Relaxed structures from a DFT study of one Zn atom on free-standing monolayer 1H-NbS2 with one S vacancy in the upper face

They can include metastable forms and reference structures, such as a clean host or a free molecule. Learned potentials proposed many of the starting structures, and made any amorphous part.

A slab (Nb16S31Zn), relaxed in rev-vdW-DF2:
48
Lattice="13.3287 0 0 -6.6643 11.543 0 0 0 17" pbc="T T F"
S 3.395 0.003 6.278
S 9.944 0.028 6.331
S 1.7 2.941 6.279
S 5.02 2.903 6.348
S 11.618 2.923 6.313
S -0.014 5.759 6.339
S 4.99 8.602 6.329
S 8.34 8.604 6.305
S -1.683 8.652 6.34
S 6.664 0.031 6.388
S 8.312 2.904 6.369
S 6.668 5.749 6.363
S 3.356 5.758 6.388
S 9.978 5.765 6.406
S 1.659 8.653 6.397
S 0.016 0.019 6.85
Nb 1.897 1.093 7.834
Nb 3.348 9.636 7.843
Nb 4.97 1.018 7.927
Nb 8.321 1.006 7.948
Nb 11.501 1.087 7.877
Nb 0.015 3.82 7.889
Nb 3.356 3.802 7.93
Nb 6.65 3.846 7.946
Nb -1.647 6.741 7.922
Nb 1.655 6.679 7.911
Nb 5.032 6.709 7.944
Nb 6.698 9.424 7.866
Nb -3.348 9.648 7.887
Nb -0.05 9.637 7.911
Nb 9.962 3.808 7.955
Nb 8.276 6.726 7.952
S 6.648 0.009 9.479
S 10.009 0.043 9.526
S -1.629 2.882 9.492
S 1.644 2.863 9.484
S 4.997 2.889 9.523
S 8.306 2.903 9.532
S -0.004 5.734 9.479
S 6.663 5.75 9.533
S -3.332 5.778 9.481
S 3.331 5.758 9.481
S 1.614 8.628 9.474
S -4.986 8.695 9.489
S -1.702 8.676 9.476
S 5.043 8.658 9.517
S -3.36 11.537 9.482
Zn 3.279 9.588 10.722

A slab (Nb16S31Zn), relaxed in rev-vdW-DF2:
48
Lattice="13.3287 0 0 -6.6643 11.543 0 0 0 17" pbc="T T F"
S 3.385 0.003 6.279
S 9.948 0.004 6.343
S 1.685 2.943 6.296
S 5.018 2.906 6.347
S 11.635 2.927 6.342
S 6.658 5.744 6.347
S -0.001 5.755 6.349
S 4.958 8.611 6.295
S 8.355 8.608 6.279
S -1.676 8.663 6.341
S 1.68 8.666 6.348
S 6.666 0.008 6.392
S 8.302 2.903 6.412
S 3.333 5.771 6.391
S 9.991 5.766 6.392
S -6.649 11.534 6.851
Nb 1.883 1.085 7.841
Nb 6.668 9.368 7.839
Nb 4.976 1.014 7.924
Nb 8.317 0.972 7.934
Nb 11.494 1.061 7.858
Nb 3.349 3.821 7.926
Nb 0.021 3.855 7.922
Nb 9.982 3.855 7.935
Nb -1.631 6.744 7.918
Nb 1.64 6.749 7.926
Nb 5.03 6.732 7.926
Nb 8.275 6.727 7.924
Nb -3.346 9.627 7.884
Nb 0.008 9.584 7.918
Nb 3.336 9.597 7.921
Nb 6.617 3.874 7.952
S -1.611 2.873 9.548
S 1.656 2.868 9.489
S 4.981 2.894 9.519
S -3.332 5.783 9.47
S 0.007 5.763 9.497
S 3.326 5.775 9.465
S 6.649 5.782 9.519
S -5.003 8.684 9.479
S -1.692 8.673 9.476
S 1.677 8.656 9.497
S 5.009 8.675 9.488
S -3.357 11.533 9.478
S -0.01 11.538 9.469
S 3.37 11.502 9.545
S 8.272 2.92 9.555
Zn 9.955 1.946 10.721

A slab (Nb16S31Zn), relaxed in rev-vdW-DF2:
48
Lattice="13.3287 0 0 -6.6643 11.543 0 0 0 17" pbc="T T F"
S 3.35 0.037 6.712
S 9.968 0.036 6.711
S -1.676 2.95 6.711
S 1.672 2.951 6.713
S -4.987 8.684 6.712
S 4.978 8.68 6.713
S 6.66 0.047 6.82
S 5.003 2.937 6.774
S 8.31 2.937 6.776
S -3.34 5.81 6.819
S 0.003 5.804 6.761
S 3.336 5.809 6.821
S 6.657 5.802 6.773
S -1.672 8.7 6.767
S 1.673 8.697 6.763
S -0.007 0.044 6.859
Nb 1.75 1.055 8.236
Nb 11.568 1.054 8.241
Nb 6.66 9.561 8.236
Nb 4.955 1.036 8.341
Nb 8.383 1.03 8.343
Nb 3.333 3.837 8.349
Nb 9.998 3.827 8.342
Nb -0.001 3.857 8.309
Nb -1.624 6.78 8.343
Nb 1.635 6.789 8.347
Nb 5.042 6.798 8.349
Nb 8.28 6.794 8.34
Nb 0.014 9.619 8.344
Nb -3.353 9.672 8.305
Nb 3.356 9.675 8.309
Nb 6.659 3.891 8.352
S 3.281 0.034 9.888
S 10.039 0.032 9.897
S 6.66 0.051 9.871
S -1.638 2.891 9.895
S 1.632 2.888 9.895
S 5.001 2.932 9.928
S 8.318 2.933 9.923
S -3.344 5.809 9.869
S 0 5.774 9.908
S 3.337 5.809 9.88
S 6.661 5.807 9.928
S -5.019 8.745 9.886
S -1.701 8.716 9.897
S 1.698 8.715 9.908
S 5.014 8.746 9.894
Zn -0.008 0.056 10.289

A slab (Nb16S31Zn), relaxed in rev-vdW-DF2:
48
Lattice="13.3287 0 0 -6.6643 11.543 0 0 0 17" pbc="T T F"
Zn 11.823 0.867 6.243
S 3.344 0.003 7.508
S 1.666 2.898 7.513
S 5 2.893 7.546
S 0.008 5.758 7.547
S 6.66 5.767 7.547
S 8.334 8.646 7.508
S -1.679 8.665 7.545
S 1.682 8.657 7.547
S 4.988 8.652 7.513
S 6.667 0.016 7.588
S 10.006 0.007 7.569
S 8.321 2.891 7.562
S 11.662 2.873 7.569
S 3.344 5.765 7.582
S 9.984 5.762 7.587
S 13.304 0.016 7.872
Nb 1.826 1.037 9.095
Nb 4.96 0.999 9.123
Nb 8.346 0.991 9.141
Nb 3.329 3.81 9.122
Nb 9.98 3.82 9.141
Nb 0.023 3.859 9.118
Nb 6.656 3.852 9.117
Nb -1.642 6.742 9.12
Nb 1.647 6.744 9.123
Nb 8.28 6.749 9.123
Nb 5.03 6.755 9.122
Nb 6.679 9.444 9.095
Nb -3.339 9.623 9.106
Nb 0.005 9.594 9.12
Nb 3.334 9.594 9.118
Nb 11.508 1.05 9.295
S 6.65 0.005 10.663
S 1.637 2.859 10.704
S 5 2.893 10.695
S 8.31 2.898 10.702
S -0.001 5.761 10.692
S 3.337 5.769 10.659
S 6.659 5.767 10.694
S 9.985 5.782 10.663
S -5.003 8.68 10.698
S -1.687 8.669 10.684
S 1.674 8.662 10.692
S 5.008 8.696 10.704
S -3.353 11.536 10.698
S -1.644 2.925 10.756
S 3.308 11.505 10.757

A slab (Nb16S31Zn), relaxed in rev-vdW-DF2:
48
Lattice="13.3287 0 0 -6.6643 11.543 0 0 0 17" pbc="T T F"
Zn 5.178 10.687 6.177
S 10.005 0.012 7.615
S 1.669 2.917 7.576
S 5.003 2.896 7.618
S 11.648 2.888 7.633
S 0.003 5.758 7.64
S 6.668 5.761 7.646
S 8.323 8.648 7.631
S -1.678 8.669 7.641
S 1.678 8.663 7.627
S 5.012 8.662 7.614
S -3.306 11.532 7.576
S 6.661 0.017 7.67
S 8.314 2.904 7.652
S 3.345 5.767 7.667
S 9.988 5.772 7.685
S 6.626 11.523 7.975
Nb 1.822 1.051 9.122
Nb 4.956 1.01 9.198
Nb 8.343 0.989 9.216
Nb 0.01 3.831 9.202
Nb 3.347 3.796 9.202
Nb 6.637 3.844 9.211
Nb 9.986 3.805 9.229
Nb -1.636 6.747 9.214
Nb 1.659 6.742 9.209
Nb 5.025 6.73 9.218
Nb 8.288 6.744 9.229
Nb -3.336 9.631 9.202
Nb 0.017 9.604 9.206
Nb 3.313 9.609 9.199
Nb 11.514 1.086 9.265
Nb 6.699 9.431 9.263
S 6.646 0.012 10.743
S 3.291 0.002 10.763
S 1.646 2.849 10.765
S -1.656 2.912 10.823
S 4.993 2.889 10.791
S 8.307 2.891 10.786
S -3.333 5.776 10.756
S 0.006 5.755 10.776
S 3.333 5.758 10.75
S 6.654 5.759 10.794
S -4.973 8.659 10.822
S -1.677 8.673 10.774
S 1.677 8.664 10.778
S 4.989 8.686 10.803
S 3.348 11.523 10.802

A slab (Nb16S31Zn), relaxed in rev-vdW-DF2:
48
Lattice="13.3287 0 0 -6.6643 11.543 0 0 0 17" pbc="T T F"
Zn 0 3.9 6.306
S 1.728 2.899 7.48
S 5.024 2.901 7.514
S 8.296 2.901 7.516
S 11.594 2.9 7.474
S -0.001 5.827 7.54
S 6.66 5.757 7.515
S 4.977 8.615 7.48
S 8.351 8.617 7.479
S -1.685 8.663 7.536
S 1.683 8.663 7.536
S -3.289 11.536 7.485
S 3.286 11.536 7.484
S 6.659 0.006 7.56
S 3.355 5.769 7.559
S 9.97 5.77 7.553
S -0.005 0.008 8.05
Nb 6.667 9.383 9.04
Nb 1.887 1.028 9.076
Nb 4.98 1.012 9.098
Nb 8.344 1.01 9.096
Nb 11.438 1.037 9.075
Nb 3.375 3.825 9.104
Nb 9.949 3.829 9.098
Nb 6.658 3.868 9.102
Nb 5.051 6.738 9.108
Nb 8.269 6.733 9.102
Nb -1.705 6.756 9.111
Nb 1.704 6.759 9.116
Nb -3.359 9.622 9.087
Nb 0 9.606 9.105
Nb 3.358 9.625 9.084
Nb -0.008 3.83 9.159
S 6.661 0.011 10.641
S -0.002 5.771 10.631
S 9.972 5.768 10.648
S 1.666 2.869 10.668
S 5.013 2.892 10.688
S 8.313 2.892 10.681
S 11.652 2.871 10.671
S 3.353 5.768 10.652
S 6.663 5.761 10.694
S -5.002 8.674 10.671
S -1.681 8.671 10.668
S 1.682 8.674 10.668
S 5.002 8.682 10.673
S -3.329 11.528 10.687
S 3.326 11.53 10.683

A slab (Nb16S31Zn), relaxed in rev-vdW-DF2:
48
Lattice="13.3287 0 0 -6.6643 11.543 0 0 0 17" pbc="T T F"
Zn 0 1.72 6.168
S 3.337 0.016 7.639
S 9.986 0.017 7.642
S 1.666 2.875 7.623
S 11.66 2.877 7.625
S 0 5.762 7.637
S 6.658 5.766 7.624
S -4.975 8.645 7.583
S 4.971 8.643 7.584
S -1.683 8.665 7.65
S 6.66 0.012 7.693
S 5.008 2.893 7.651
S 8.307 2.896 7.658
S 3.341 5.766 7.676
S 9.981 5.769 7.679
S 1.678 8.666 7.65
S -0.002 0.051 7.985
Nb 6.666 9.444 9.127
Nb 4.967 1.001 9.236
Nb 8.36 1.001 9.237
Nb 3.35 3.827 9.227
Nb 9.977 3.825 9.225
Nb 0.001 3.87 9.208
Nb 6.653 3.877 9.217
Nb -1.646 6.732 9.216
Nb 1.655 6.738 9.218
Nb 5.051 6.75 9.209
Nb 8.267 6.749 9.206
Nb -3.344 9.622 9.211
Nb 0.001 9.593 9.223
Nb 3.352 9.624 9.21
Nb 1.85 1.029 9.272
Nb 11.479 1.034 9.274
S 6.66 0.004 10.764
S -1.642 2.886 10.812
S 1.637 2.882 10.813
S 5.004 2.906 10.803
S 8.313 2.909 10.795
S -0.002 5.763 10.787
S 3.345 5.782 10.758
S 6.659 5.779 10.798
S 9.976 5.785 10.752
S -5.021 8.697 10.77
S -1.686 8.663 10.784
S 1.683 8.666 10.783
S 5.02 8.698 10.771
S -3.319 11.525 10.832
S 3.312 11.526 10.831

A slab (Nb16S31Zn), relaxed in rev-vdW-DF2:
48
Lattice="13.3287 0 0 -6.6643 11.543 0 0 0 17" pbc="T T F"
S -1.038 3.092 6.217
S 1.874 2.837 7.06
S -0.033 5.904 7.145
S 3.424 5.77 7.237
S -3.251 11.502 7.18
S 5.153 2.858 7.286
S 6.733 5.721 7.344
S 1.671 8.646 7.297
S 8.321 8.597 7.269
S -1.682 8.651 7.279
S 4.957 8.657 7.286
S 3.201 11.464 7.345
S 0.051 11.542 7.353
S 8.67 2.801 7.475
S 9.958 5.67 7.488
Nb 11.068 1.998 7.727
S 12.892 0.236 8.287
Nb 0.107 3.843 8.42
Nb 1.863 0.968 8.671
Nb 5.028 0.948 8.847
Nb 3.397 3.825 8.759
Nb 1.702 6.677 8.77
Nb 6.68 9.45 8.793
Nb -3.371 9.625 8.837
Nb 6.738 3.822 8.917
Nb 5.059 6.699 8.854
Nb -1.691 6.774 8.854
Nb 3.28 9.544 8.922
Nb -0.04 9.583 8.87
Nb 8.283 0.831 9.024
Nb 8.298 6.74 8.966
Nb 9.738 4.008 9.381
S -1.582 2.797 9.967
S 1.598 2.858 10.181
S -0.011 5.616 10.227
S 3.259 0.026 10.378
Zn 11.771 0.513 10.401
S 4.99 2.871 10.394
S 3.335 5.714 10.351
S 1.609 8.515 10.408
S -1.694 8.665 10.428
S 5.014 8.664 10.443
S 6.636 5.745 10.481
S -5.043 8.741 10.459
S -0.099 11.476 10.49
S 8.232 2.747 10.688
S -3.296 5.977 10.652
S 3.077 11.251 10.783

A slab (Nb16S31Zn), relaxed in rev-vdW-DF2:
48
Lattice="13.3287 0 0 -6.6643 11.543 0 0 0 17" pbc="T T F"
S -1.234 2.945 6.338
Zn 5.271 10.812 6.482
S 3.113 11.459 6.753
S 1.802 2.84 6.968
S 4.975 8.571 6.977
S -3.272 11.484 7.037
S 6.659 0.005 7.144
S 5.125 2.854 7.139
S 3.417 5.745 7.074
S -0.037 5.834 7.067
S 8.382 8.543 7.116
S -1.681 8.603 7.142
S 1.623 8.613 7.053
S 6.789 5.678 7.211
S 8.701 2.837 7.529
S 10.033 5.562 7.499
Nb 10.968 1.848 7.951
Nb 0.103 3.837 8.421
S 12.9 0.223 8.474
Nb 1.868 0.971 8.562
Nb 3.388 3.838 8.626
Nb 1.738 6.713 8.615
Nb 6.746 9.422 8.643
Nb 3.275 9.582 8.57
Nb 4.976 0.95 8.699
Nb 5.064 6.679 8.669
Nb -3.346 9.614 8.691
Nb -0.012 9.592 8.672
Nb 6.68 3.777 8.803
Nb 8.315 6.71 8.837
Nb -1.65 6.779 8.784
Nb 8.174 0.782 8.861
Nb 9.66 4.028 9.559
S 10.11 0.073 10.009
S -1.61 2.913 9.974
S 1.632 2.853 10.105
S 0.061 5.677 10.154
S 3.365 5.747 10.201
S 1.708 8.637 10.18
S 4.983 8.689 10.158
S 3.262 0.003 10.258
S 4.941 2.855 10.271
S 6.637 5.747 10.34
S -5.032 8.724 10.312
S -1.644 8.702 10.292
S -0.114 11.46 10.352
S -3.272 6.07 10.625
S 8.086 2.707 10.662

A slab (Nb16S31Zn), relaxed in rev-vdW-DF2:
48
Lattice="13.3287 0 0 -6.6643 11.543 0 0 0 17" pbc="T T F"
Zn 12.221 0.241 6.336
S -1.235 2.657 6.402
S 3.254 11.445 6.85
S 1.788 2.842 6.974
S 3.408 5.761 7.036
S 1.649 8.633 7.026
S 5.025 8.647 6.999
S -3.301 11.492 7.023
S 6.66 0.009 7.106
S 5.106 2.867 7.103
S -0.045 5.779 7.056
S -4.934 8.554 7.074
S -1.677 8.596 7.108
S 6.789 5.688 7.176
S 10.038 5.561 7.511
S 8.736 2.882 7.554
Nb 10.908 1.85 8.276
Nb 0.047 3.797 8.441
Nb 1.832 0.985 8.571
Nb 3.378 3.853 8.598
Nb 1.722 6.726 8.579
Nb 5.063 6.694 8.615
Nb 6.733 9.458 8.574
Nb -0.006 9.579 8.635
Nb 3.334 9.584 8.553
Nb 4.98 0.96 8.662
Nb -3.343 9.628 8.656
S 12.881 0.235 8.758
Nb 8.149 0.826 8.803
Nb 6.681 3.771 8.768
Nb 8.317 6.739 8.806
Nb -1.643 6.787 8.77
Nb 9.619 4.068 9.63
S 10.068 0.078 10.032
S 1.634 2.869 10.103
S 0.072 5.701 10.137
S 5.01 8.687 10.135
S 3.271 0.012 10.226
S 4.921 2.864 10.239
S -1.617 3.041 10.18
S 3.363 5.767 10.16
S 1.714 8.648 10.153
S 6.639 5.749 10.3
S -5.047 8.746 10.265
S -1.641 8.722 10.262
S -0.111 11.457 10.304
S -3.272 6.144 10.618
S 8.024 2.716 10.664

A slab (Nb16S31Zn), relaxed in rev-vdW-DF2:
48
Lattice="13.3287 0 0 -6.6643 11.543 0 0 0 17" pbc="T T F"
S 5.153 8.347 6.322
S -4.822 8.496 6.526
S 1.457 8.5 6.499
S 3.419 0.031 6.729
S 3.331 5.557 6.739
S -1.641 8.652 6.717
S 6.723 5.569 6.778
S -0.063 5.697 6.83
S 6.781 0.141 6.933
S 4.989 2.845 6.923
S 1.578 2.89 6.862
S 10.046 5.599 6.902
S 8.438 2.83 7.113
S 3.284 11.46 7.325
S 11.657 2.701 7.572
Nb 3.385 9.218 7.607
Nb 6.82 9.326 7.939
S 12.923 0.056 8.006
Nb 5.001 6.588 8.207
Nb 1.734 6.682 8.238
Nb -3.326 9.635 8.232
Nb 1.789 0.957 8.257
Nb 8.33 6.693 8.299
Nb -0.052 9.669 8.267
Nb -1.699 6.805 8.358
Nb 5.011 0.952 8.458
Nb 3.244 3.786 8.451
Nb 6.631 3.819 8.505
Nb 0.08 4.031 8.602
Nb 8.328 1.056 8.747
Nb 9.962 3.955 8.751
S 5.041 8.691 9.522
S 1.782 8.751 9.633
Nb 12.394 1.61 9.739
S 8.258 8.733 9.744
S 3.356 5.788 9.876
S 6.629 5.837 9.901
S -1.677 8.746 9.865
S -3.41 11.474 9.897
S 4.92 2.849 10.029
S -3.393 6.035 10.027
S 0.094 6.027 9.958
S 1.426 2.579 10.138
S -0.013 11.462 10.063
S 8.239 3.005 10.246
Zn 3.477 10.112 10.372
S -1.663 3.662 10.541
S 10.243 0.712 10.678

A slab (Nb16S31Zn), relaxed in rev-vdW-DF2:
48
Lattice="13.3287 0 0 -6.6643 11.543 0 0 0 17" pbc="T T F"
Zn 11.347 0.763 6.455
S 2.786 11.259 6.544
S 1.554 8.546 7.039
S 5.064 8.625 6.985
S 1.664 2.92 7.143
S 8.39 2.935 7.117
S 3.351 5.733 7.148
S -1.711 8.612 7.11
S 8.352 8.616 7.103
S -3.344 11.521 7.13
S -0.156 11.536 7.059
S 4.966 2.91 7.184
S 10.002 5.711 7.213
S -0.031 5.755 7.191
S 6.676 5.75 7.164
S 13.308 0.006 7.306
S 11.678 2.783 7.502
Nb 3.314 9.54 8.402
Nb 8.218 0.966 8.49
Nb 6.708 9.509 8.643
Nb -0.053 9.595 8.638
Nb 1.733 1.036 8.689
Nb 4.972 0.963 8.731
Nb 6.658 3.824 8.725
Nb 1.693 6.723 8.702
Nb 4.978 6.748 8.679
Nb 8.331 6.731 8.731
Nb -3.321 9.603 8.698
Nb 3.285 3.843 8.763
Nb 0.109 3.927 8.807
Nb -1.689 6.764 8.756
Nb 9.95 3.893 8.876
Nb 12.262 1.18 9.379
S 10.181 0.071 9.733
S 1.731 8.75 10.133
S 6.722 0.006 10.185
S 4.972 8.771 10.152
S 8.307 2.78 10.273
S 4.982 2.895 10.29
S 3.361 5.8 10.281
S 6.64 5.776 10.259
S 0.036 5.855 10.319
S -1.654 8.699 10.291
S 8.292 8.712 10.273
S -3.369 11.527 10.275
S 1.602 2.776 10.397
S -3.36 5.835 10.355
S -1.65 3.132 10.545

A slab (Nb16S31Zn), relaxed in rev-vdW-DF2:
48
Lattice="13.3287 0 0 -6.6643 11.543 0 0 0 17" pbc="T T F"
S -0.751 3.34 6.063
S 9.941 0.75 6.768
S 1.952 2.733 7.167
Nb 10.699 3.003 7.267
S 0.116 6.019 7.283
S -3.229 11.401 7.337
S 5.061 2.862 7.425
S -1.643 8.616 7.434
S 0.012 11.427 7.379
S 3.433 5.818 7.486
S 6.661 5.766 7.542
S 8.311 8.572 7.532
S 8.231 3.042 7.567
S 10.05 5.502 7.616
S 1.852 8.731 7.678
S 4.964 8.748 7.696
Zn 4.736 11.103 7.939
Nb 0.184 3.896 8.391
Nb 1.919 0.936 8.837
Nb 8.202 0.981 8.843
Nb 3.388 3.835 8.935
Nb 5.025 0.899 8.966
Nb -1.607 6.733 8.996
Nb 1.71 6.666 9.047
Nb -0.005 9.529 9.045
Nb -3.302 9.551 9.029
Nb 6.549 3.822 9.126
Nb 8.314 6.651 9.132
Nb 5.063 6.631 9.168
Nb 6.81 9.308 9.269
S 13.11 0.097 9.41
S 11.593 2.762 9.449
Nb 3.319 9.218 9.632
Nb 9.558 4.023 9.653
S 3.327 11.48 10.105
S 1.547 2.826 10.272
S -0.013 5.478 10.36
S -3.328 11.52 10.536
S 0.023 11.464 10.514
S 4.888 2.784 10.591
S 3.316 5.626 10.623
S -1.645 8.602 10.603
S 6.695 5.675 10.749
S 8.1 2.612 10.79
S -3.185 5.916 10.836
S 1.484 8.41 10.839
S -4.873 8.553 10.761
S 5.142 8.45 10.937

A slab (Nb16S31Zn), relaxed in rev-vdW-DF2:
48
Lattice="13.3287 0 0 -6.6643 11.543 0 0 0 17" pbc="T T F"
Zn 13.288 0.014 6.712
S 3.254 0.006 7.111
S 6.633 0.023 7.129
S 10.012 0.005 7.104
S 1.604 2.861 7.103
S 4.972 2.904 7.071
S 8.29 2.906 7.077
S 11.662 2.865 7.102
S -0.028 5.748 7.089
S 3.309 5.782 7.118
S 6.632 5.78 7.071
S 9.958 5.783 7.129
S -1.728 8.69 7.102
S 1.67 8.689 7.089
S 4.986 8.72 7.106
S 8.282 8.717 7.113
Nb 3.304 3.81 8.65
Nb 6.63 3.863 8.647
Nb 4.926 1.008 8.659
Nb 8.354 1.003 8.657
Nb -0.028 3.833 8.689
Nb 9.971 3.801 8.656
Nb -1.65 6.755 8.655
Nb 1.606 6.766 8.651
Nb 5.014 6.771 8.65
Nb 8.252 6.766 8.659
Nb -3.381 9.645 8.694
Nb -0.013 9.591 8.656
Nb 3.328 9.647 8.691
Nb 1.721 1.027 8.76
Nb 11.542 1.03 8.757
Nb 6.634 9.532 8.765
S 13.294 0.017 10.139
S 6.632 0.019 10.18
S 4.974 2.91 10.226
S 8.283 2.911 10.223
S -0.025 5.778 10.237
S 3.307 5.782 10.177
S 6.629 5.775 10.226
S 9.962 5.785 10.179
S -1.7 8.673 10.232
S 1.645 8.67 10.238
S 3.321 0.009 10.287
S 9.942 0.009 10.287
S 1.643 2.924 10.285
S 11.624 2.924 10.287
S 4.95 8.652 10.287
S 8.315 8.655 10.288
